Relaxed structures from a DFT study of gaseous TiMeCl2; name: dichloro(methyl)titanium

They can include metastable forms and fragments. An ion may have rearranged or come apart. Learned potentials proposed many of the starting structures.

The cation of TiMeCl2 (1 C, 2 Cl, 3 H and 1 Ti atoms, charge +1, singlet), relaxed in ωB97X-D3(BJ):
7
pbc="F F F"
Ti 1.138 -0.095 0.017
C -0.761 0.205 0.44
H -0.955 -0.466 1.291
H -1.449 -0.005 -0.38
H -0.813 1.264 0.731
Cl 1.569 1.224 -1.571
Cl 1.272 -2.128 -0.528

The anion of TiMeCl2 (1 C, 2 Cl, 3 H and 1 Ti atoms, charge -1, triplet), relaxed in ωB97X-D3(BJ):
7
pbc="F F F"
Ti 0.906 -0.165 -0.663
C -0.823 0.236 0.6
H -0.679 -0.171 1.613
H -1.73 -0.234 0.192
H -1.031 1.31 0.706
Cl 2.151 1.545 -1.695
Cl 1.206 -2.522 -0.754
